Relaxed crystal structures

Mo5B3 (I4/mcm), relaxed in r2SCAN:
{"group": "I4/mcm", "cell": {"a": 5.882, "c": 10.863}, "sites": [["Mo", "4c", 0, 0, 0], ["Mo", "16l", 0.1685, 0.6685, 0.1453], ["B", "4a", 0, 0, 0.25], ["B", "8h", 0.383, 0.883, 0]]}

Mo20ZnB11 (P422), no spin, relaxed in r2SCAN:
{"group": "P422", "cell": {"a": 5.932, "c": 10.897}, "sites": [["Zn", "1a", 0, 0, 0], ["B", "1b", 0, 0, 0.5], ["B", "1c", 0.5, 0.5, 0], ["B", "1d", 0.5, 0.5, 0.5], ["Mo", "2g", 0, 0, 0.2525], ["Mo", "2h", 0.5, 0.5, 0.2556], ["Mo", "8p", 0.1752, 0.6578, 0.8913], ["Mo", "8p", 0.6685, 0.1672, 0.3961], ["B", "8p", 0.3801, 0.8829, 0.7484]]}

Mo20B11P (P422), no spin, relaxed in r2SCAN:
{"group": "P422", "cell": {"a": 5.908, "c": 10.909}, "sites": [["P", "1a", 0, 0, 0], ["B", "1b", 0, 0, 0.5], ["B", "1c", 0.5, 0.5, 0], ["B", "1d", 0.5, 0.5, 0.5], ["Mo", "2g", 0, 0, 0.2541], ["Mo", "2h", 0.5, 0.5, 0.2528], ["Mo", "8p", 0.1727, 0.6643, 0.8918], ["Mo", "8p", 0.6684, 0.1681, 0.396], ["B", "8p", 0.3821, 0.8834, 0.7484]]}

Mo20B11Cl (P422), no spin, relaxed in r2SCAN:
{"group": "P422", "cell": {"a": 5.889, "c": 11.029}, "sites": [["Cl", "1a", 0, 0, 0], ["B", "1b", 0, 0, 0.5], ["B", "1c", 0.5, 0.5, 0], ["B", "1d", 0.5, 0.5, 0.5], ["Mo", "2g", 0, 0, 0.2644], ["Mo", "2h", 0.5, 0.5, 0.2505], ["Mo", "8p", 0.1744, 0.6645, 0.89], ["Mo", "8p", 0.6669, 0.1692, 0.397], ["B", "8p", 0.3828, 0.8845, 0.7481]]}

Mo40B24S (P422), no spin, relaxed in r2SCAN:
{"group": "P422", "cell": {"a": 8.34, "c": 10.988}, "sites": [["S", "1a", 0, 0, 0], ["B", "1b", 0, 0, 0.5], ["B", "1c", 0.5, 0.5, 0], ["B", "2e", 0.5, 0, 0], ["B", "2f", 0.5, 0, 0.5], ["B", "2h", 0.5, 0.5, 0.4277], ["Mo", "2g", 0, 0, 0.2601], ["Mo", "2h", 0.5, 0.5, 0.2353], ["Mo", "4i", 0, 0.5, 0.2497], ["Mo", "8p", 0.9187, 0.7474, 0.8916], ["Mo", "8p", 0.4174, 0.248, 0.8975], ["Mo", "8p", 0.9164, 0.2504, 0.3971], ["Mo", "8p", 0.4193, 0.7539, 0.3912], ["B", "8p", 0.1331, 0.7505, 0.7492], ["B", "8p", 0.6345, 0.2496, 0.7518]]}

Mo40B24P (P422), no spin, relaxed in r2SCAN:
{"group": "P422", "cell": {"a": 8.349, "c": 10.97}, "sites": [["P", "1a", 0, 0, 0], ["B", "1b", 0, 0, 0.5], ["B", "1c", 0.5, 0.5, 0], ["B", "2e", 0.5, 0, 0], ["B", "2f", 0.5, 0, 0.5], ["B", "2h", 0.5, 0.5, 0.4278], ["Mo", "2g", 0, 0, 0.2559], ["Mo", "2h", 0.5, 0.5, 0.2357], ["Mo", "4i", 0, 0.5, 0.2506], ["Mo", "8p", 0.9186, 0.7466, 0.8921], ["Mo", "8p", 0.4173, 0.2482, 0.8972], ["Mo", "8p", 0.9167, 0.2499, 0.3967], ["Mo", "8p", 0.4189, 0.7539, 0.3915], ["B", "8p", 0.133, 0.7504, 0.7495], ["B", "8p", 0.6341, 0.25, 0.7512]]}

HeMo54 (P-4m2), no spin, relaxed in r2SCAN:
{"group": "P-4m2", "cell": {"a": 9.474, "c": 9.47}, "sites": [["He", "1a", 0, 0, 0], ["Mo", "4j", 0.1816, 0, 0.0929], ["Mo", "4j", 0.1667, 0, 0.4194], ["Mo", "4j", 0.1681, 0, 0.7494], ["Mo", "2g", 0, 0.5, 0.9156], ["Mo", "2g", 0, 0.5, 0.5819], ["Mo", "2g", 0, 0.5, 0.2491], ["Mo", "8l", 0.1674, 0.3338, 0.0839], ["Mo", "8l", 0.1668, 0.3335, 0.4167], ["Mo", "8l", 0.1673, 0.3345, 0.7486], ["Mo", "4k", 0.3334, 0.5, 0.9162], ["Mo", "4k", 0.3341, 0.5, 0.5821], ["Mo", "4k", 0.3334, 0.5, 0.2497]]}
